Relaxed structures: amorphous Hf57Al23Zr13La7 oxynitride with 40% N

A learned potential made each cell by melting and quenching, and DFT then relaxed it at 0 K.

A cell of the glass, with its volume free (Al9Hf22La3N24O36Zr5), relaxed in r2SCAN+rVV10:
99
Lattice="10.9832 0 0 0 10.9832 0 0 0 10.9832" pbc="T T T"
O 0.861 0.322 0.147
Al 10.2 1.045 0.243
Al 8.123 3.326 0.201
Hf 5.002 9.666 0.257
Hf 9.135 6.44 0.4
Hf 5.907 5.676 0.541
O 1.494 8.479 0.457
O 3.465 10.982 0.512
N 9.541 4.419 0.633
O 8.672 1.787 0.881
O 4.979 7.663 0.878
O 6.769 3.83 1.232
Hf 3.2 4.305 1.27
Hf 2.195 1.329 1.439
N 6.722 10.166 1.453
N 2.298 6.177 1.599
O 0.001 1.624 1.897
O 7.396 6.345 1.903
N 10.253 7.062 1.985
Al 1.048 7.555 1.952
O 3.86 2.394 2.056
Zr 10.315 3.557 2.197
N 4.78 5.122 2.322
O 1.527 3.541 2.457
La 7.238 1.145 2.79
La 6.84 8.38 2.956
O 1.955 0.234 3.148
Hf 6.701 4.636 3.333
O 8.599 3.223 3.413
Zr 3.617 6.712 3.376
N 1.979 8.29 3.439
O 9.233 0.047 3.487
Al 9.662 6.395 3.562
Al 4.369 2.089 3.719
O 4.609 0.374 3.827
Zr 0.078 0.625 3.916
O 10.725 4.948 3.911
N 4.719 8.399 4.171
Zr 1.583 4.002 4.409
Hf 3.268 9.942 4.406
N 5.849 3.032 4.461
N 8.307 5.553 4.611
O 5.534 5.824 4.64
O 3.23 2.938 4.735
O 9.893 7.764 4.664
O 10.951 2.527 4.849
N 2.688 5.6 4.843
O 7.082 0.548 5.023
Hf 0.909 8.106 5.188
O 7.435 8.269 5.246
Hf 9.288 3.824 5.274
N 0.206 10.089 5.278
Hf 4.418 4.468 5.714
La 8.744 10.18 5.83
O 2.656 0.61 5.978
Hf 5.691 7.475 5.957
Hf 6.497 1.946 6.287
Hf 8.881 6.91 6.319
N 2.468 8.978 6.252
O 0.153 6.859 6.702
N 8.332 2.766 6.757
Hf 1.163 10.656 7.031
O 3.383 3.335 7.238
O 5.887 3.84 7.172
N 4.189 6.165 7.153
N 7.063 6.474 7.231
Al 3.325 1.588 7.271
O 9.429 5.067 7.277
O 10.295 0.559 7.356
O 4.966 0.96 7.479
N 5.383 8.806 7.49
O 7.411 0.407 7.682
Hf 3.347 8.012 7.83
N 8.766 8.515 7.799
Hf 7.478 4.645 8.113
Al 5.867 10.5 8.087
Zr 8.954 1.576 8.387
Hf 0.305 5.828 8.402
O 2.094 1.153 8.532
O 1.28 4.034 8.616
Hf 3.342 4.914 8.589
N 0.897 9.394 8.637
Hf 7.037 7.831 8.823
N 2.189 6.56 8.977
Hf 10.024 8.816 9.322
Al 1.243 2.476 9.471
O 7.834 3.06 9.476
N 6.353 9.89 9.734
O 10.519 2.101 9.765
N 10.365 6.854 9.803
N 3.688 8.826 9.774
N 7.201 5.912 9.899
Hf 2.008 9.969 10.205
O 9.271 10.732 10.283
N 4.085 5.175 10.511
O 8.335 8.35 10.649
Hf 3.029 7.091 10.83
O 2.18 2.815 10.938
Al 7.749 10.027 10.923

A cell of the glass, with its volume free (Al9Hf22La3N24O36Zr5), relaxed in r2SCAN+rVV10:
99
Lattice="10.8352 0 0 0 10.8352 0 0 0 10.8352" pbc="T T T"
N 4.527 7.655 0.008
N 9.678 3.053 0.119
O 4.423 4.549 0.051
O 7.19 4.447 0.217
Hf 5.863 6.031 0.248
O 9.465 6.228 0.274
Zr 4.25 2.579 0.371
Hf 8.406 8.112 0.487
O 10.461 0.379 0.641
Hf 4.699 9.708 0.845
O 2.799 10.44 0.818
O 1.595 5.221 1.089
N 6.841 9.393 1.303
Zr 1.046 9.61 1.334
Al 10.104 1.862 1.505
O 5.145 0.87 1.568
Hf 8.486 4.988 1.599
O 9.844 8.735 1.648
N 7.145 6.616 1.791
La 3.164 6.755 2.334
Al 0.987 4.283 2.45
O 1.573 8.092 2.445
Hf 7.143 0.296 2.572
N 8.647 1.629 2.626
O 4.06 3.103 2.631
N 0.523 2.511 2.721
O 4.604 8.77 2.721
O 10.169 4.882 3.043
Al 4.567 1.5 3.128
Hf 6.442 8.15 3.104
O 7.735 4.241 3.326
Al 9.725 9.276 3.298
N 0.433 10.246 3.522
O 2.025 5.089 3.621
O 3.27 0.515 3.684
N 7.937 9.621 3.736
Hf 9.353 2.871 4.008
Hf 1.341 1.108 4.096
N 5.88 0.75 4.156
N 5.1 5.924 4.151
Hf 3.665 4.217 4.473
N 9.814 8.013 4.598
Hf 10.237 6.107 4.754
Hf 6.758 4.768 5.035
O 3.231 8.365 5.145
Zr 4.308 10.22 5.143
O 2.379 2.804 5.176
O 5.925 8.556 5.162
Zr 1.036 8.859 5.448
N 10.698 1.787 5.489
N 5.254 3.393 5.539
O 1.063 6.784 5.577
N 8.135 3.013 5.688
N 8.542 5.7 5.836
Hf 8.264 9.157 5.77
Hf 6.441 1.742 5.924
Hf 4.563 7.031 5.865
O 2.204 10.649 5.884
Al 1.046 2.98 6.282
O 3.249 5.395 6.276
O 7.909 0.212 6.426
O 0.055 4.481 6.366
N 10.178 9.612 6.655
N 4.967 0.386 6.876
O 6.062 5.805 6.901
Hf 9.755 0.805 7.022
Al 9.137 3.976 6.955
O 7.315 8.395 7.434
Hf 1.223 6.099 7.49
Hf 8.001 6.446 7.651
N 1.721 8.205 7.662
O 1.722 2.58 7.846
La 4.473 4.043 7.831
O 6.551 2.655 7.927
O 4.464 7.87 7.857
La 2.718 0.317 8.093
O 9.693 2.633 8.073
N 10.14 6.82 8.192
N 8.455 4.722 8.605
Hf 10.724 8.81 8.565
N 0.087 0.398 8.843
Zr 5.928 0.948 8.904
Hf 5.939 8.492 8.944
N 2.717 5.828 9.032
O 4.11 1.956 9.192
O 0.509 4.605 9.283
O 8.041 0.919 9.444
Hf 2.919 7.761 9.352
Hf 0.387 2.441 9.509
Al 9.874 5.54 9.539
N 4.988 10.119 9.639
Hf 7.962 3.035 9.736
O 7.019 6.922 9.699
N 8.977 9.14 9.726
Al 9.455 0.023 10.025
Al 2.024 4.72 10.331
O 1.235 8.574 10.298
O 6.155 2.278 10.545
O 2.145 2.92 10.585

A cell of the glass, with its volume free (Al9Hf22La3N24O36Zr5), relaxed in r2SCAN+rVV10:
99
Lattice="10.9891 0 0 0 10.9891 0 0 0 10.9891" pbc="T T T"
O 1.855 7.618 0.085
O 0.646 10.573 0.205
N 4.851 8.135 0.269
Al 2.415 0.829 0.538
O 3.797 2.065 0.54
N 9.645 7.504 0.462
Hf 9.146 2.747 0.728
Al 2.284 5.952 0.718
N 6.312 10.783 0.724
Al 4.827 9.86 0.923
N 7.212 2.227 1.144
Hf 10.221 5.697 1.398
O 8.772 10.384 1.44
O 3.808 5.752 1.676
Al 0.241 0.037 1.89
Al 7.392 0.521 2.006
O 10.255 1.548 1.993
O 1.065 5.904 1.987
La 5.191 3.76 2.088
N 1.958 0.557 2.313
N 9.32 4.106 2.354
Hf 4.574 7.508 2.432
Hf 9.429 8.656 2.385
N 4.165 9.624 2.617
N 0.222 9.42 2.882
O 1.315 3.466 2.989
O 9.243 6.712 2.955
O 4.547 1.872 3.301
O 6.216 6.927 3.504
Hf 10.426 2.856 3.637
O 2.864 7.581 3.57
Hf 2.216 9.558 3.6
Hf 2.479 2.032 3.735
O 6.833 3.829 3.679
N 6.916 0.452 3.773
Hf 8.285 5.205 3.825
O 8.397 9.011 4.11
Hf 4.988 10.909 4.075
La 1.704 5.566 4.423
O 8.908 1.88 4.533
O 2.92 0.201 4.748
O 10.08 4.513 4.835
O 0.784 1.918 4.954
O 3.179 3.611 4.962
Hf 6.705 2.259 5.052
Hf 8.533 10.856 5.122
O 5.21 9.066 5.15
Hf 6.964 7.912 5.29
N 8.084 6.031 5.739
O 10.366 10.707 5.839
O 0.117 6.767 5.862
O 2.414 9.149 5.942
N 5.061 1.087 6.013
O 5.826 3.91 6.047
Al 9.849 5.599 6.249
O 3.003 6.324 6.303
Al 0.142 1.225 6.396
O 7.539 9.602 6.421
N 7.705 1.274 6.62
Hf 4.072 7.97 6.6
Zr 3.248 0.131 6.846
Hf 3.996 3.27 6.781
Al 6.692 5.312 6.789
N 5.963 7.068 6.98
La 0.254 8.784 6.982
O 1.341 0.412 7.416
Hf 6.355 10.882 7.521
N 2.016 3.799 7.704
N 10.418 2.074 7.832
O 4.483 9.867 7.771
N 9.905 4.893 7.92
O 7.24 4.054 8.143
O 3.769 1.78 8.235
Hf 8.377 2.32 8.248
Zr 2.738 5.698 8.311
N 4.468 4.595 8.395
N 3.824 7.492 8.648
Hf 0.279 3.728 8.82
O 10.686 7.298 8.857
O 1.517 9.407 8.995
O 6.907 9.381 9.068
N 6.876 1.053 9.16
N 9.818 9.894 9.22
Zr 0.142 0.525 9.274
Hf 5.9 7.692 9.272
Al 6.071 4.657 9.356
Hf 9.171 6.025 9.495
Zr 3.259 3.179 9.793
N 7.071 6.155 9.759
Hf 3.102 8.748 10.028
N 9.346 1.463 10.096
O 1.571 1.861 10.209
N 2.106 4.868 10.22
Zr 8.202 10.6 10.262
Hf 0.008 8.589 10.357
O 5.404 3.63 10.603
N 9.918 4.496 10.641
Hf 5.773 1.519 10.798
O 3.572 10.606 10.835

A cell of the glass, with its volume free (Al9Hf23La2N25O37Zr6), relaxed in r2SCAN+rVV10:
102
Lattice="10.8305 0 0 0 10.8305 0 0 0 10.8305" pbc="T T T"
Zr 6.267 1.978 0.115
Hf 4.392 7.173 0.269
Hf 7.12 8.842 0.424
La 0.231 5.065 0.618
Hf 2.24 9.908 0.677
N 4.167 2.572 0.824
N 1.721 1.182 0.963
O 2.947 5.486 0.957
N 0.255 9.534 0.987
Hf 10.493 0.943 1.157
O 6.454 3.848 1.206
Al 4.547 4.351 1.183
N 6.362 7.052 1.206
N 8.096 1.58 1.259
N 8.692 5.407 1.546
O 10.47 3.005 1.838
O 8.599 8.575 1.909
O 6.188 10.056 2.018
Al 3.191 1.578 2.059
O 0.769 6.897 2.07
N 3.672 7.995 2.108
O 3.546 10.674 2.139
Zr 8.23 3.467 2.325
Hf 2.619 6.342 2.718
Hf 7.639 0.333 2.829
Hf 7.689 6.841 2.81
Hf 10.504 8.381 2.777
Al 4.64 9.44 2.797
O 9.785 0.142 3.027
O 4.4 4.906 2.987
Al 0.287 3.352 3.5
O 3.712 2.268 3.606
N 6.874 2.191 3.725
O 1.405 4.76 3.712
O 1.165 1.859 3.896
N 6.876 5.275 4.125
O 6.56 8.013 4.098
N 9.373 3.527 4.154
Hf 5.262 3.491 4.297
N 9.374 7.125 4.251
N 0.752 8.971 4.379
N 4.551 9.559 4.638
Hf 0.237 0.161 4.736
O 3.023 6.896 4.767
O 7.762 10.664 4.783
Zr 5.254 6.51 4.878
Al 2.749 1.755 5.019
Zr 8.737 5.186 5.203
Hf 2.738 9.081 5.347
Hf 8.16 2.064 5.357
N 2.085 0.207 5.726
Hf 6.354 9.45 5.671
Hf 1.847 5.451 5.754
O 10.087 1.607 5.874
N 4.57 4.763 5.893
O 4.373 2.133 6.041
O 2.009 3.182 5.984
Hf 9.982 8.099 5.986
O 0.007 4.635 6.132
O 7.734 3.722 6.444
O 10.49 10.063 6.502
O 5.884 7.473 6.552
Al 0.254 2.859 6.674
O 0.793 7.024 6.712
Al 3.519 3.548 6.848
O 7.319 1.109 6.918
O 8.149 8.91 6.911
N 9.016 6.411 6.997
N 2.733 8.948 7.408
O 5.424 10.212 7.374
N 2.6 5.322 7.697
Hf 1.406 10.52 7.769
Zr 5.588 1.577 7.893
O 1.089 1.73 7.929
Hf 7.45 7.254 7.923
N 9.905 3.33 8.049
Hf 10.389 5.44 8.128
La 8.919 0.203 8.282
Al 8.048 3.82 8.305
O 6.759 5.334 8.331
O 4.068 3.15 8.483
Hf 4.73 5.279 8.522
Zr 2.117 7.237 8.512
O 4.321 7.204 8.834
O 0.014 9.408 8.806
Hf 4.216 9.668 8.917
Al 0.154 2.522 9.235
N 6.955 2.614 9.163
N 2.527 10.799 9.525
N 4.999 0.787 9.646
O 8.93 4.908 9.602
N 0.32 6.71 9.613
N 8.03 7.485 9.869
O 1.398 3.414 10.049
O 10.173 1.261 10.065
Hf 2.968 1.969 10.077
O 2.722 8.3 10.271
Hf 10.057 8.446 10.275
O 8.53 9.96 10.275
N 5.1 5.274 10.472
O 5.295 8.965 10.455
Hf 7.298 5.578 10.775

A cell of the glass, with its volume free (Al9Hf22La3N24O36Zr5), relaxed in r2SCAN+rVV10:
99
Lattice="10.8294 0 0 0 10.8294 0 0 0 10.8294" pbc="T T T"
N 6.921 7.66 0.243
Hf 5.842 9.472 0.216
O 1.038 9.6 0.187
Al 0.514 0.462 0.424
O 2.458 6.429 0.539
N 8.256 4.761 0.746
N 3.879 8.882 0.7
Hf 8.693 6.781 0.832
O 0.554 3.912 0.941
N 2.188 1.227 1.041
Al 8.712 0.353 1.107
O 5.176 0.536 1.057
O 10.804 6.933 1.123
O 7.914 1.958 1.235
O 5.588 3.178 1.233
O 7.375 10.145 1.725
La 4.862 5.222 1.832
N 10.303 0.326 2
Hf 1.36 5.607 1.982
Hf 1.464 2.572 2.311
Zr 8.896 3.661 2.442
Hf 6.186 1.435 2.582
N 2.77 4.162 2.628
N 8.669 7.607 2.687
Zr 3.633 8.572 2.737
La 10.799 8.797 2.664
O 10.293 5.166 3.019
N 2.159 7.194 3.332
O 10.424 2.573 3.377
O 7.498 4.913 3.424
N 5.388 7.984 3.535
Hf 7.403 8.987 3.56
Al 10.333 0.766 3.841
O 7.759 2.355 3.791
O 3.464 10.309 3.754
O 5.084 2.508 4.005
N 6.465 0.029 4.188
N 1.968 2.083 4.313
O 4.859 5.037 4.256
Zr 9.066 6.163 4.304
O 0.803 10.342 4.364
N 9.073 10.012 4.487
Al 2.262 0.38 4.684
Hf 3.274 3.548 4.668
Hf 6.537 3.811 4.867
O 10.593 7.39 4.855
O 1.574 4.693 5.278
Hf 1.667 6.725 5.253
O 7.593 7.429 5.312
Zr 4.893 10.297 5.331
Hf 8.069 0.793 5.441
Hf 5.348 6.738 5.419
Hf 0.036 3.298 5.691
N 9.134 4.504 5.704
N 10.139 1.312 5.75
Hf 10.622 9.709 6.144
O 2.921 0.038 6.272
O 1.585 8.515 6.314
N 5.135 8.612 6.391
O 7.062 2.533 6.472
N 6.294 5.175 6.47
N 3.469 6.46 6.488
O 3.68 2.719 6.739
Al 8.253 7.395 6.962
N 5.365 0.317 7.179
O 9.684 8.313 7.201
N 8.326 0.146 7.382
Hf 3.284 8.257 7.408
Al 3.675 1.043 7.55
Hf 8.044 4.306 7.512
N 0.282 3.172 7.698
O 7.295 8.393 8.039
Al 5.85 9.459 7.981
O 10.787 10.38 8.085
Hf 6.82 1.317 8.235
Hf 10.037 1.495 8.19
La 4.338 4.449 8.172
O 8.323 6.155 8.188
N 8.35 2.671 8.933
Hf 8.932 9.538 8.853
O 6.551 4.696 9.133
N 4.97 8.307 9.129
N 2.351 8.145 9.229
N 3.309 0.367 9.275
O 0.584 5.546 9.295
Hf 6.463 6.808 9.333
O 5.51 2.334 9.467
O 6.738 10.399 9.459
Hf 0.95 3.625 9.697
O 2.912 3.386 9.785
O 0.236 1.721 9.973
Zr 0.663 7.326 10.046
O 9.515 7.921 10.017
O 4.718 5.946 10.219
Al 2.638 9.749 10.232
Al 3.686 7.394 10.33
O 9.288 10.816 10.337
Hf 7.155 3.36 10.544
Hf 3.829 1.695 10.714

A cell of the glass, with its volume free (Al9Hf22La3N24O36Zr5), relaxed in r2SCAN+rVV10:
99
Lattice="10.8955 0 0 0 10.8955 0 0 0 10.8955" pbc="T T T"
O 9.503 10.405 0.173
O 5.281 3.007 0.33
O 0.005 5.221 0.275
N 6.938 9.012 0.297
Zr 9.81 1.586 0.49
O 9.117 7.816 0.782
N 0.522 2.71 0.956
N 8.536 3.128 0.991
Hf 4.773 4.881 1.054
Hf 0.261 7.679 1.226
O 2.142 6.778 1.325
Zr 7.13 7.11 1.262
O 2.77 0.985 1.388
O 1.655 9.391 1.461
N 2.768 4.1 1.758
La 5.115 1.232 2.015
Hf 10.178 4.294 2.021
Hf 3.564 8.147 1.998
Hf 8.688 9.748 1.996
N 5.082 6.729 2.197
O 9.609 0.705 2.402
Al 7.508 3.816 2.388
O 8.276 5.469 2.443
Hf 1.803 2.274 2.615
O 5.821 4.143 2.719
N 10.796 6.189 2.681
O 4.545 9.81 2.697
N 10.344 8.839 2.916
N 7.167 0.022 3.049
Zr 1.868 5.589 3.061
N 7.546 8.083 3.19
Al 1.17 9.496 3.241
O 3.624 2.227 3.629
N 0.636 3.707 3.601
N 2.305 8.045 3.746
O 1.202 0.293 3.842
Al 8.544 1.071 3.805
N 8.201 2.86 3.774
Hf 9.287 7.129 3.801
Hf 6.125 9.39 3.884
Hf 5.558 5.94 4.157
O 3.63 5.373 4.388
Hf 3.971 3.32 5.21
O 8.385 5.709 5.225
N 4.931 7.649 5.158
Al 0.246 0.184 5.338
O 1.226 5.795 5.267
N 9.31 0.352 5.404
Al 0.642 4.105 5.4
Hf 7.922 3.701 5.512
N 5.87 4.271 5.514
Hf 2.797 7.116 5.506
O 9.369 8.08 5.598
N 6.462 10.126 5.844
O 2.108 3.422 6.248
O 10.012 3.604 6.168
O 0.993 9.764 6.248
N 4.476 1.753 6.355
Hf 8.484 9.642 6.442
O 0.6 1.379 6.594
Hf 5.412 8.581 6.899
N 7.694 2.236 6.971
O 7.276 7.888 6.997
Zr 6.06 0.891 7.145
Hf 8.722 6.501 7.07
Zr 9.686 1.899 7.316
La 2.626 0.727 7.432
Al 5.552 4.301 7.372
N 3.918 5.09 7.441
N 2.684 7.92 7.426
O 10.603 7.087 7.556
Al 2.501 3.965 7.911
O 6.841 5.366 7.934
O 4.649 10.207 7.889
Hf 0.807 8.787 7.972
O 9.703 9.721 8.083
O 9.298 4.882 8.396
O 5.598 2.884 8.569
O 7.178 10.125 8.669
Hf 3.338 6.461 8.754
O 5.281 7.608 8.849
N 1.528 5.215 8.858
Al 6.675 6.55 9.247
O 8.356 7.183 9.161
O 1.614 10.32 9.18
O 9.516 1.967 9.34
N 2.719 2.695 9.273
Hf 10.653 6.002 9.313
La 7.648 3.597 9.665
Al 4.449 2.291 9.829
Hf 8.656 9.104 9.818
Hf 5.476 9.645 9.879
O 0.246 7.943 9.975
N 4.574 0.498 10.361
O 3.59 5.358 10.433
Hf 1.852 4.052 10.746
N 6.504 5.641 10.817
O 3.795 8.828 10.881
Hf 2.651 10.513 10.875
